Relaxed structures from a DFT study of As on Se's site in free-standing monolayer 2H-WSe2

They can include metastable forms and reference structures, such as a clean host or a free molecule. Learned potentials proposed many of the starting structures, and made any amorphous part.

A slab (AsSe71W36, charge +2, net moment 1 μB), relaxed in r2SCAN+rVV10:
108
Lattice="19.7951 0 0 -9.8975 17.143 0 0 0 19" pbc="T T F"
Se -0.003 1.901 7.774
Se 3.299 1.905 7.823
Se 6.606 1.901 7.823
Se 9.897 1.904 7.835
Se 13.192 1.902 7.826
Se 16.499 1.904 7.83
Se -1.657 4.773 7.807
Se 1.655 4.768 7.812
Se 4.951 4.762 7.828
Se 8.248 4.763 7.831
Se 11.547 4.761 7.831
Se 14.841 4.763 7.826
Se -3.299 7.628 7.825
Se 0 7.623 7.83
Se 3.299 7.63 7.823
Se 6.6 7.62 7.829
Se 9.896 7.618 7.833
Se 13.195 7.622 7.828
Se -4.948 10.476 7.832
Se -1.649 10.483 7.826
Se 1.651 10.481 7.828
Se 4.948 10.476 7.834
Se 8.246 10.476 7.83
Se 11.549 10.474 7.828
Se -6.593 13.331 7.827
Se -3.294 13.334 7.828
Se 0 13.334 7.835
Se 3.298 13.336 7.831
Se 6.595 13.332 7.828
Se 9.897 13.326 7.824
Se -8.242 16.183 7.814
Se -4.944 16.188 7.826
Se -1.648 16.191 7.831
Se 1.651 16.191 7.833
Se 4.943 16.187 7.824
Se 8.246 16.19 7.827
W 0.016 0.036 9.479
W 6.599 0.002 9.497
W 13.2 0.002 9.499
W 1.599 2.844 9.468
W -1.599 2.863 9.473
W 4.959 2.851 9.49
W 8.245 2.858 9.5
W 11.549 2.857 9.5
W 14.839 2.857 9.492
W -3.299 5.718 9.487
W -0.004 5.698 9.481
W 3.297 5.724 9.488
W 6.597 5.716 9.496
W 9.898 5.711 9.5
W 13.197 5.719 9.496
W -1.652 8.582 9.494
W 1.653 8.578 9.495
W 4.949 8.567 9.499
W 8.247 8.573 9.5
W 11.547 8.572 9.499
W 14.846 8.568 9.497
W -6.599 11.43 9.497
W -3.296 11.432 9.498
W 0.001 11.425 9.5
W 3.297 11.432 9.5
W 6.598 11.43 9.499
W 9.9 11.425 9.496
W -4.943 14.282 9.496
W -1.651 14.288 9.5
W 1.65 14.287 9.502
W 4.949 14.287 9.499
W 8.25 14.281 9.492
W 11.545 14.283 9.489
W -6.603 17.136 9.485
W 0.001 17.14 9.501
W 6.589 17.133 9.49
Se 3.273 1.91 11.138
Se 16.523 1.913 11.139
Se 1.642 4.745 11.146
Se 8.264 16.205 11.146
As -0.003 1.899 11.226
Se 6.596 1.903 11.169
Se 9.897 1.905 11.167
Se 13.201 1.906 11.169
Se -1.645 4.751 11.154
Se 4.941 4.758 11.157
Se 8.245 4.763 11.167
Se 11.55 4.763 11.167
Se 14.85 4.761 11.158
Se -3.295 7.618 11.162
Se -0.001 7.608 11.151
Se 3.295 7.619 11.166
Se 6.598 7.618 11.168
Se 9.897 7.618 11.166
Se 13.197 7.62 11.168
Se -4.948 10.476 11.163
Se -1.649 10.478 11.169
Se 1.65 10.477 11.169
Se 4.948 10.475 11.165
Se 8.248 10.478 11.167
Se 11.548 10.477 11.167
Se -6.6 13.338 11.162
Se -3.298 13.334 11.169
Se -0.001 13.332 11.167
Se 3.3 13.336 11.169
Se 6.602 13.338 11.166
Se 9.898 13.334 11.161
Se -8.256 16.199 11.154
Se -4.955 16.193 11.16
Se -1.652 16.192 11.169
Se 1.653 16.192 11.169
Se 4.952 16.192 11.169

A slab (AsSe71W36, charge +2, net moment 3 μB), relaxed in r2SCAN+rVV10:
108
Lattice="19.7951 0 0 -9.8975 17.143 0 0 0 19" pbc="T T F"
Se 0.001 1.904 7.832
Se 3.309 1.897 7.839
Se 6.604 1.901 7.832
Se 9.897 1.904 7.83
Se 13.191 1.901 7.829
Se 16.488 1.896 7.836
Se -1.646 4.774 7.837
Se 1.647 4.774 7.838
Se 4.949 4.762 7.833
Se 8.248 4.762 7.831
Se 11.547 4.762 7.83
Se 14.847 4.762 7.832
Se -3.3 7.626 7.831
Se 0 7.628 7.832
Se 3.301 7.625 7.831
Se 6.6 7.619 7.831
Se 9.898 7.619 7.83
Se 13.196 7.62 7.83
Se -4.948 10.476 7.83
Se -1.649 10.479 7.83
Se 1.65 10.479 7.829
Se 4.949 10.476 7.829
Se 8.248 10.476 7.83
Se 11.548 10.477 7.831
Se -6.592 13.329 7.832
Se -3.296 13.332 7.83
Se 0 13.333 7.829
Se 3.296 13.332 7.828
Se 6.593 13.329 7.829
Se 9.898 13.334 7.833
Se -8.234 16.187 7.837
Se -4.941 16.186 7.833
Se -1.648 16.189 7.829
Se 1.646 16.189 7.828
Se 4.942 16.186 7.831
Se 8.237 16.186 7.835
W 9.897 -0.001 9.497
W 1.653 2.86 9.506
W 4.958 2.855 9.5
W 8.25 2.857 9.499
W 11.545 2.857 9.497
W 14.838 2.854 9.497
W 18.142 2.859 9.505
W -3.301 5.724 9.498
W 0 5.732 9.505
W 3.301 5.724 9.499
W 6.599 5.714 9.499
W 9.898 5.714 9.498
W 13.197 5.715 9.497
W -4.95 8.573 9.498
W -1.651 8.576 9.499
W 1.651 8.577 9.499
W 4.951 8.574 9.498
W 8.249 8.572 9.498
W 11.548 8.572 9.498
W -6.596 11.427 9.499
W -3.298 11.429 9.498
W 0.001 11.43 9.497
W 3.299 11.429 9.497
W 6.597 11.427 9.498
W 9.898 11.429 9.498
W -8.24 14.28 9.499
W -4.943 14.281 9.501
W -1.647 14.285 9.498
W 1.648 14.285 9.497
W 4.944 14.282 9.498
W 8.24 14.279 9.497
W -9.896 17.137 9.504
W -6.583 17.134 9.506
W -3.293 17.14 9.501
W 3.294 17.14 9.497
W 6.585 17.133 9.503
As -0.001 1.904 11.123
Se 3.312 1.9 11.166
Se 6.606 1.902 11.168
Se 9.898 1.904 11.166
Se 13.19 1.901 11.166
Se 16.484 1.898 11.164
Se -1.651 4.775 11.165
Se 1.65 4.776 11.166
Se 4.95 4.763 11.166
Se 8.249 4.762 11.166
Se 11.547 4.762 11.165
Se 14.845 4.762 11.164
Se -3.301 7.626 11.168
Se 0 7.634 11.171
Se 3.302 7.627 11.168
Se 6.6 7.62 11.166
Se 9.898 7.619 11.165
Se 13.196 7.619 11.166
Se -4.948 10.476 11.167
Se -1.649 10.48 11.167
Se 1.65 10.481 11.167
Se 4.949 10.477 11.167
Se 8.248 10.476 11.166
Se 11.547 10.476 11.166
Se -6.592 13.328 11.169
Se -3.294 13.331 11.168
Se 0.001 13.333 11.166
Se 3.295 13.332 11.166
Se 6.592 13.328 11.167
Se 9.897 13.333 11.165
Se -8.237 16.183 11.166
Se -4.935 16.183 11.172
Se -1.645 16.188 11.168
Se 1.646 16.188 11.166
Se 4.936 16.183 11.169
Se 8.238 16.183 11.164

A slab (AsSe71W36, charge +2, net moment 1 μB), relaxed in r2SCAN+rVV10:
108
Lattice="19.7951 0 0 -9.8975 17.143 0 0 0 19" pbc="T T F"
Se 0 1.91 7.775
Se 3.312 1.905 7.807
Se 6.605 1.901 7.823
Se 9.898 1.905 7.829
Se 13.192 1.902 7.824
Se 16.485 1.905 7.809
Se -1.647 4.762 7.828
Se 1.648 4.76 7.829
Se 4.953 4.767 7.823
Se 8.252 4.763 7.825
Se 11.545 4.762 7.825
Se 14.842 4.767 7.823
Se -3.299 7.623 7.825
Se 0 7.626 7.821
Se 3.299 7.624 7.825
Se 6.598 7.62 7.828
Se 9.898 7.622 7.83
Se 13.198 7.621 7.828
Se -4.948 10.478 7.831
Se -1.647 10.476 7.829
Se 1.648 10.475 7.83
Se 4.949 10.478 7.831
Se 8.249 10.476 7.827
Se 11.547 10.475 7.827
Se -6.59 13.329 7.82
Se -3.297 13.331 7.825
Se 0 13.333 7.831
Se 3.299 13.331 7.827
Se 6.591 13.329 7.82
Se 9.897 13.333 7.826
Se -8.246 16.187 7.815
Se -4.945 16.189 7.827
Se -1.645 16.187 7.823
Se 1.647 16.187 7.823
Se 4.945 16.189 7.826
Se 8.248 16.189 7.818
W 3.292 0.012 9.481
W 16.499 0.011 9.483
W 0.004 0.052 9.467
W 1.632 2.814 9.475
W 18.164 2.818 9.477
W 4.95 2.858 9.486
W 8.246 2.859 9.494
W 11.549 2.859 9.494
W 14.846 2.86 9.486
W -0.001 5.73 9.49
W 3.304 5.719 9.49
W 6.603 5.713 9.493
W 9.898 5.714 9.495
W 13.192 5.714 9.493
W 16.492 5.717 9.49
W -4.947 8.572 9.497
W -1.649 8.569 9.497
W 1.65 8.568 9.497
W 4.948 8.571 9.497
W 8.245 8.573 9.497
W 11.55 8.572 9.496
W -6.602 11.432 9.496
W -3.295 11.429 9.497
W 0.001 11.428 9.498
W 3.296 11.429 9.497
W 6.602 11.432 9.496
W 9.899 11.43 9.493
W -8.236 14.283 9.487
W -4.946 14.281 9.493
W -1.653 14.287 9.496
W 1.653 14.286 9.497
W 4.949 14.283 9.494
W 8.237 14.282 9.487
W -3.289 17.14 9.492
W 0.001 17.139 9.495
W 3.291 17.14 9.493
Se -1.644 4.739 11.142
Se 1.644 4.737 11.14
Se -8.261 16.208 11.142
Se 8.263 16.21 11.14
As -0.001 1.911 11.225
Se 3.29 1.907 11.154
Se 6.596 1.903 11.159
Se 9.898 1.905 11.16
Se 13.201 1.903 11.159
Se 16.506 1.907 11.155
Se 4.948 4.761 11.157
Se 8.249 4.761 11.164
Se 11.547 4.761 11.164
Se 14.847 4.761 11.158
Se -3.298 7.615 11.165
Se 0 7.617 11.168
Se 3.299 7.615 11.166
Se 6.598 7.617 11.164
Se 9.898 7.621 11.163
Se 13.198 7.618 11.164
Se -4.949 10.478 11.163
Se -1.648 10.474 11.166
Se 1.649 10.474 11.166
Se 4.95 10.478 11.163
Se 8.251 10.478 11.164
Se 11.546 10.478 11.164
Se -6.596 13.337 11.165
Se -3.299 13.334 11.166
Se 0 13.335 11.163
Se 3.301 13.334 11.166
Se 6.597 13.337 11.166
Se 9.898 13.343 11.154
Se -4.956 16.197 11.151
Se -1.648 16.189 11.166
Se 1.649 16.189 11.166
Se 4.955 16.196 11.154

A slab (AsSe71W36, charge +1), relaxed in r2SCAN+rVV10:
108
Lattice="19.7951 0 0 -9.8975 17.143 0 0 0 19" pbc="T T F"
Se -0.005 1.897 7.788
Se 3.298 1.903 7.821
Se 6.607 1.9 7.823
Se 9.896 1.902 7.834
Se 13.193 1.903 7.829
Se 16.504 1.9 7.836
Se -1.658 4.778 7.8
Se 1.654 4.768 7.811
Se 4.947 4.758 7.831
Se 8.247 4.763 7.832
Se 11.548 4.76 7.833
Se 14.839 4.76 7.826
Se -3.299 7.625 7.826
Se -0.001 7.621 7.831
Se 3.299 7.629 7.822
Se 6.601 7.619 7.83
Se 9.895 7.615 7.833
Se 13.193 7.623 7.827
Se -4.949 10.475 7.83
Se -1.649 10.484 7.825
Se 1.653 10.481 7.829
Se 4.947 10.474 7.833
Se 8.245 10.477 7.832
Se 11.55 10.473 7.828
Se -6.596 13.332 7.83
Se -3.292 13.332 7.826
Se 0 13.332 7.834
Se 3.298 13.337 7.835
Se 6.598 13.333 7.832
Se 9.895 13.324 7.823
Se -8.237 16.179 7.81
Se -4.945 16.186 7.827
Se -1.648 16.192 7.832
Se 1.654 16.19 7.836
Se 4.94 16.184 7.822
Se 8.245 16.195 7.835
W 0.033 0.022 9.485
W 6.597 0.002 9.495
W 13.205 0.003 9.5
W 1.606 2.846 9.465
W 4.958 2.844 9.489
W -1.605 2.884 9.475
W 8.245 2.858 9.499
W 11.545 2.853 9.499
W 14.842 2.857 9.492
W -3.299 5.711 9.485
W -0.008 5.694 9.48
W 3.292 5.725 9.487
W 6.594 5.714 9.495
W 9.898 5.709 9.499
W 13.198 5.722 9.495
W -1.651 8.585 9.492
W 1.653 8.576 9.493
W 4.949 8.565 9.498
W 8.248 8.573 9.499
W 11.544 8.57 9.497
W 14.846 8.568 9.495
W -6.598 11.429 9.495
W -3.299 11.43 9.496
W 0.002 11.424 9.498
W 3.3 11.432 9.499
W 6.593 11.428 9.499
W 9.902 11.424 9.495
W -4.938 14.28 9.494
W -1.649 14.288 9.499
W 1.646 14.284 9.501
W 4.951 14.289 9.5
W 8.255 14.282 9.493
W 11.537 14.285 9.488
W -6.608 17.134 9.484
W 0.003 17.14 9.5
W 6.578 17.125 9.494
Se 3.271 1.907 11.137
Se 16.526 1.913 11.136
Se 1.64 4.743 11.144
Se -0.002 7.607 11.147
Se 8.264 16.206 11.145
As -0.007 1.896 11.212
Se 6.597 1.902 11.167
Se 9.895 1.903 11.166
Se 13.201 1.908 11.167
Se -1.647 4.758 11.16
Se 4.938 4.754 11.152
Se 8.243 4.763 11.164
Se 11.552 4.762 11.163
Se 14.848 4.76 11.156
Se -3.294 7.616 11.156
Se 3.294 7.619 11.164
Se 6.599 7.616 11.165
Se 9.896 7.616 11.164
Se 13.196 7.622 11.164
Se -4.949 10.474 11.161
Se -1.65 10.479 11.166
Se 1.651 10.475 11.165
Se 4.947 10.472 11.165
Se 8.248 10.479 11.163
Se 11.551 10.475 11.164
Se -6.601 13.339 11.155
Se -3.296 13.333 11.166
Se -0.002 13.33 11.166
Se 3.3 13.336 11.167
Se 6.605 13.337 11.164
Se 9.898 13.33 11.161
Se -8.249 16.193 11.161
Se -4.956 16.19 11.156
Se -1.652 16.192 11.165
Se 1.655 16.191 11.166
Se 4.947 16.188 11.174

A slab (AsSe71W36, charge +1), relaxed in r2SCAN+rVV10:
108
Lattice="19.7951 0 0 -9.8975 17.143 0 0 0 19" pbc="T T F"
Se 0.002 1.914 7.788
Se 3.316 1.902 7.806
Se 6.602 1.903 7.828
Se 9.899 1.906 7.83
Se 13.193 1.902 7.827
Se 16.479 1.904 7.802
Se -1.642 4.758 7.837
Se 1.644 4.762 7.836
Se 4.955 4.77 7.823
Se 8.253 4.762 7.827
Se 11.543 4.763 7.828
Se 14.844 4.769 7.826
Se -3.299 7.622 7.83
Se 0.001 7.63 7.822
Se 3.3 7.62 7.831
Se 6.596 7.621 7.832
Se 9.899 7.624 7.833
Se 13.2 7.62 7.833
Se -4.947 10.479 7.834
Se -1.646 10.472 7.836
Se 1.647 10.474 7.835
Se 4.95 10.48 7.834
Se 8.25 10.475 7.831
Se 11.546 10.477 7.832
Se -6.589 13.328 7.822
Se -3.299 13.33 7.831
Se 0.001 13.334 7.833
Se 3.298 13.328 7.83
Se 6.59 13.328 7.823
Se 9.899 13.337 7.831
Se -8.247 16.191 7.819
Se -4.943 16.19 7.827
Se -1.644 16.185 7.825
Se 1.644 16.186 7.825
Se 4.947 16.19 7.831
Se 8.246 16.186 7.813
W -0.007 0.045 9.464
W 3.3 0.014 9.482
W 9.897 -0.002 9.495
W 16.508 0.017 9.481
W 1.649 2.814 9.483
W 18.144 2.806 9.478
W 4.945 2.865 9.486
W 8.248 2.857 9.494
W 11.55 2.859 9.495
W 14.851 2.86 9.486
W -3.302 5.717 9.494
W 0.004 5.742 9.494
W 3.306 5.712 9.493
W 6.606 5.712 9.495
W 9.898 5.718 9.497
W 13.191 5.71 9.495
W -4.946 8.576 9.5
W -1.648 8.563 9.5
W 1.649 8.567 9.5
W 4.947 8.576 9.499
W 8.246 8.571 9.499
W 11.552 8.573 9.499
W -6.601 11.431 9.499
W -3.295 11.428 9.5
W 0 11.432 9.501
W 3.297 11.427 9.5
W 6.604 11.432 9.499
W 9.897 11.433 9.496
W -8.231 14.285 9.488
W -4.95 14.285 9.494
W -1.652 14.285 9.498
W 1.654 14.286 9.498
W 4.948 14.282 9.494
W 8.234 14.286 9.487
W -3.287 17.137 9.492
W 3.287 17.137 9.493
Se -1.641 4.733 11.138
Se 1.645 4.738 11.143
Se -8.262 16.213 11.137
Se 4.958 16.199 11.148
Se 8.261 16.21 11.143
As 0.004 1.915 11.212
Se 3.298 1.904 11.16
Se 6.593 1.904 11.154
Se 9.899 1.906 11.16
Se 13.202 1.902 11.155
Se 16.5 1.904 11.162
Se 4.952 4.762 11.159
Se 8.251 4.759 11.163
Se 11.544 4.761 11.164
Se 14.848 4.762 11.158
Se -3.299 7.613 11.167
Se 0.002 7.622 11.175
Se 3.3 7.612 11.164
Se 6.596 7.617 11.163
Se 9.899 7.622 11.164
Se 13.2 7.616 11.163
Se -4.948 10.48 11.166
Se -1.647 10.472 11.166
Se 1.648 10.474 11.166
Se 4.951 10.48 11.165
Se 8.251 10.478 11.165
Se 11.544 10.479 11.165
Se -6.596 13.337 11.166
Se -3.301 13.335 11.164
Se 0.001 13.338 11.165
Se 3.301 13.333 11.165
Se 6.596 13.337 11.165
Se 9.899 13.348 11.152
Se -4.953 16.198 11.152
Se -1.647 16.188 11.165
Se 1.647 16.189 11.166

A slab (AsSe71W36, charge +1, net moment 2 μB), relaxed in r2SCAN+rVV10:
108
Lattice="19.7951 0 0 -9.8975 17.143 0 0 0 19" pbc="T T F"
Se 0.001 1.905 7.782
Se 3.304 1.904 7.818
Se 6.604 1.902 7.826
Se 9.898 1.904 7.834
Se 13.192 1.902 7.827
Se 16.491 1.903 7.818
Se -1.65 4.766 7.821
Se 1.65 4.767 7.819
Se 4.952 4.764 7.826
Se 8.25 4.762 7.831
Se 11.547 4.762 7.831
Se 14.844 4.763 7.827
Se -3.298 7.624 7.826
Se 0 7.625 7.827
Se 3.299 7.625 7.827
Se 6.599 7.621 7.831
Se 9.898 7.62 7.834
Se 13.198 7.62 7.831
Se -4.947 10.476 7.834
Se -1.648 10.479 7.831
Se 1.65 10.479 7.831
Se 4.948 10.477 7.833
Se 8.247 10.476 7.831
Se 11.548 10.476 7.831
Se -6.593 13.331 7.827
Se -3.296 13.333 7.831
Se 0 13.334 7.835
Se 3.297 13.333 7.831
Se 6.594 13.331 7.827
Se 9.898 13.331 7.827
Se -8.244 16.189 7.82
Se -4.944 16.188 7.826
Se -1.648 16.189 7.831
Se 1.648 16.189 7.83
Se 4.945 16.188 7.828
Se 8.244 16.188 7.819
W -0.002 0.036 9.474
W 3.301 0.001 9.486
W 6.601 -0.001 9.496
W 13.194 -0.001 9.496
W 16.497 0.001 9.486
W -1.62 2.837 9.474
W 1.62 2.841 9.475
W 4.952 2.856 9.488
W 8.246 2.857 9.498
W 11.55 2.857 9.498
W 14.844 2.855 9.489
W -3.3 5.718 9.489
W 0.002 5.715 9.486
W 3.3 5.717 9.489
W 6.6 5.715 9.495
W 9.898 5.713 9.499
W 13.196 5.715 9.496
W -4.946 8.569 9.498
W -1.65 8.574 9.496
W 1.651 8.574 9.496
W 4.948 8.57 9.498
W 8.246 8.573 9.499
W 11.55 8.572 9.499
W -6.598 11.431 9.498
W -3.296 11.429 9.499
W 0.001 11.427 9.5
W 3.297 11.43 9.499
W 6.599 11.43 9.498
W 9.897 11.428 9.496
W -8.244 14.286 9.489
W -4.947 14.285 9.496
W -1.651 14.287 9.5
W 1.652 14.287 9.5
W 4.947 14.284 9.496
W 8.245 14.286 9.489
W 0.001 17.14 9.499
Se 3.281 1.909 11.146
Se 16.515 1.908 11.147
Se -1.643 4.743 11.145
Se 1.644 4.744 11.147
Se -8.26 16.207 11.145
Se 8.26 16.206 11.147
As 0.001 1.905 11.218
Se 6.594 1.904 11.163
Se 9.898 1.905 11.163
Se 13.202 1.904 11.163
Se 4.945 4.759 11.156
Se 8.247 4.762 11.164
Se 11.549 4.762 11.165
Se 14.851 4.759 11.157
Se -3.295 7.615 11.164
Se 0 7.613 11.159
Se 3.297 7.615 11.163
Se 6.598 7.618 11.165
Se 9.898 7.62 11.164
Se 13.199 7.618 11.165
Se -4.948 10.476 11.164
Se -1.648 10.476 11.167
Se 1.65 10.475 11.167
Se 4.949 10.476 11.164
Se 8.248 10.478 11.165
Se 11.547 10.478 11.164
Se -6.599 13.339 11.163
Se -3.3 13.334 11.166
Se 0 13.334 11.165
Se 3.3 13.335 11.167
Se 6.601 13.338 11.163
Se 9.898 13.34 11.156
Se -4.954 16.194 11.159
Se -1.651 16.191 11.166
Se 1.651 16.191 11.167
Se 4.955 16.194 11.158

A slab (AsSe71W36, net moment 1 μB), relaxed in r2SCAN+rVV10:
108
Lattice="19.7951 0 0 -9.8975 17.143 0 0 0 19" pbc="T T F"
Se 0.001 1.9 7.794
Se 3.297 1.9 7.827
Se 6.602 1.901 7.827
Se 9.898 1.902 7.834
Se 13.193 1.901 7.827
Se 16.499 1.9 7.826
Se -1.651 4.771 7.81
Se 1.652 4.772 7.809
Se 4.951 4.76 7.828
Se 8.247 4.76 7.833
Se 11.549 4.761 7.833
Se 14.846 4.759 7.829
Se -3.298 7.625 7.826
Se 0.001 7.622 7.83
Se 3.299 7.625 7.827
Se 6.6 7.62 7.83
Se 9.898 7.617 7.833
Se 13.196 7.62 7.831
Se -4.947 10.475 7.833
Se -1.65 10.481 7.83
Se 1.651 10.481 7.829
Se 4.948 10.475 7.832
Se 8.246 10.476 7.832
Se 11.55 10.476 7.832
Se -6.596 13.333 7.831
Se -3.296 13.334 7.832
Se 0 13.333 7.834
Se 3.296 13.333 7.831
Se 6.597 13.333 7.831
Se 9.898 13.328 7.824
Se -8.241 16.189 7.824
Se -4.943 16.186 7.825
Se -1.65 16.19 7.834
Se 1.65 16.19 7.834
Se 4.944 16.186 7.825
Se 8.241 16.187 7.821
W -0.003 0.021 9.483
W 6.595 0.001 9.496
W 13.2 0.001 9.496
W -1.615 2.86 9.472
W 1.616 2.863 9.473
W 4.953 2.852 9.49
W 8.248 2.854 9.498
W 11.549 2.855 9.498
W 14.843 2.851 9.489
W -3.293 5.717 9.486
W 0.001 5.702 9.483
W 3.295 5.715 9.486
W 6.596 5.716 9.495
W 9.898 5.711 9.498
W 13.2 5.716 9.495
W -4.948 8.568 9.496
W -1.651 8.577 9.493
W 1.651 8.578 9.493
W 4.949 8.569 9.496
W 8.249 8.571 9.497
W 11.547 8.572 9.498
W -6.595 11.429 9.497
W -3.298 11.43 9.498
W 0 11.427 9.498
W 3.299 11.43 9.497
W 6.596 11.429 9.497
W 9.898 11.427 9.495
W -4.945 14.286 9.496
W -1.648 14.285 9.499
W 1.649 14.285 9.499
W 4.945 14.286 9.496
W 8.255 14.285 9.489
W 11.542 14.285 9.49
W -6.591 17.131 9.489
W 0 17.141 9.499
W 6.595 17.131 9.488
Se 3.273 1.909 11.139
Se 16.523 1.908 11.139
Se 0.001 7.61 11.15
As 0.001 1.897 11.206
Se 6.594 1.904 11.163
Se 9.898 1.903 11.163
Se 13.202 1.904 11.163
Se -1.641 4.747 11.15
Se 1.643 4.749 11.152
Se 4.942 4.757 11.153
Se 8.245 4.761 11.161
Se 11.552 4.761 11.161
Se 14.855 4.756 11.153
Se -3.294 7.616 11.159
Se 3.295 7.615 11.158
Se 6.598 7.619 11.162
Se 9.898 7.617 11.162
Se 13.198 7.618 11.162
Se -4.948 10.474 11.162
Se -1.65 10.476 11.163
Se 1.65 10.476 11.164
Se 4.949 10.475 11.162
Se 8.247 10.477 11.162
Se 11.549 10.478 11.162
Se -6.602 13.339 11.158
Se -3.298 13.334 11.164
Se 0.001 13.331 11.164
Se 3.299 13.334 11.164
Se 6.603 13.339 11.157
Se 9.898 13.335 11.159
Se -8.258 16.202 11.15
Se -4.951 16.19 11.163
Se -1.652 16.191 11.163
Se 1.653 16.191 11.163
Se 4.952 16.19 11.162
Se 8.257 16.201 11.152

A slab (AsSe71W36, charge +1), relaxed in HSE06:
108
Lattice="19.7233 0 0 -9.8616 17.0809 0 0 0 19" pbc="T T F"
Se -0.007 1.891 7.787
Se 3.288 1.896 7.822
Se 6.584 1.892 7.823
Se 9.86 1.896 7.837
Se 13.146 1.896 7.832
Se 16.443 1.895 7.842
Se 4.93 4.742 7.835
Se 8.217 4.745 7.834
Se 11.505 4.742 7.836
Se 14.783 4.745 7.827
Se -1.655 4.762 7.795
Se 1.649 4.752 7.811
Se -3.289 7.598 7.829
Se 0 7.594 7.834
Se 3.289 7.603 7.823
Se 6.577 7.591 7.833
Se 9.858 7.588 7.836
Se 13.145 7.595 7.829
Se -4.931 10.437 7.832
Se -1.642 10.447 7.825
Se 1.647 10.443 7.831
Se 4.929 10.436 7.837
Se 8.216 10.438 7.835
Se 11.507 10.433 7.83
Se -6.571 13.281 7.832
Se -3.279 13.283 7.827
Se 0.001 13.285 7.836
Se 3.288 13.289 7.838
Se 6.574 13.284 7.835
Se 9.859 13.274 7.825
Se -8.207 16.115 7.804
Se -4.926 16.127 7.829
Se -1.64 16.133 7.834
Se 1.649 16.132 7.839
Se 4.922 16.126 7.824
Se 8.217 16.135 7.84
W 0.044 0.021 9.48
W 6.575 0.004 9.493
W 13.158 0.003 9.499
W 1.596 2.835 9.457
W 4.942 2.831 9.487
W 8.213 2.847 9.498
W 11.504 2.843 9.499
W -1.594 2.885 9.473
W 14.785 2.851 9.492
W -0.013 5.668 9.476
W 3.278 5.708 9.485
W 6.572 5.694 9.495
W 9.862 5.689 9.498
W 13.149 5.702 9.494
W 16.437 5.687 9.483
W 1.65 8.545 9.492
W 4.931 8.534 9.497
W 8.217 8.541 9.498
W 11.502 8.539 9.496
W 14.79 8.537 9.493
W -1.647 8.556 9.49
W -6.575 11.385 9.493
W -3.285 11.389 9.494
W 0.001 11.383 9.496
W 3.288 11.39 9.498
W 6.57 11.387 9.498
W 9.867 11.382 9.494
W -4.919 14.227 9.491
W -1.644 14.235 9.497
W 1.642 14.233 9.5
W 4.934 14.239 9.499
W 8.226 14.226 9.492
W 11.495 14.234 9.485
W -6.591 17.068 9.479
W 0.003 17.078 9.499
W 6.552 17.062 9.493
Se 3.257 1.898 11.126
Se 16.467 1.909 11.127
Se 1.631 4.726 11.135
Se 4.92 4.737 11.146
Se -3.283 7.589 11.149
Se -0.003 7.578 11.138
Se -6.576 13.289 11.148
Se -4.939 16.132 11.147
Se 8.238 16.146 11.136
As -0.007 1.888 11.213
Se 6.573 1.894 11.164
Se 9.859 1.896 11.161
Se 13.153 1.901 11.163
Se -1.642 4.743 11.159
Se 8.214 4.745 11.16
Se 11.509 4.744 11.159
Se 14.793 4.746 11.153
Se 3.283 7.593 11.161
Se 6.575 7.588 11.161
Se 9.86 7.589 11.16
Se 13.148 7.595 11.16
Se -4.931 10.437 11.155
Se -1.644 10.441 11.161
Se 1.644 10.438 11.16
Se 4.929 10.435 11.16
Se 8.219 10.44 11.159
Se 11.509 10.436 11.16
Se -3.284 13.283 11.161
Se -0.002 13.282 11.16
Se 3.289 13.288 11.162
Se 6.581 13.288 11.16
Se 9.864 13.28 11.156
Se -8.217 16.131 11.158
Se -1.646 16.133 11.159
Se 1.648 16.132 11.161
Se 4.929 16.129 11.172
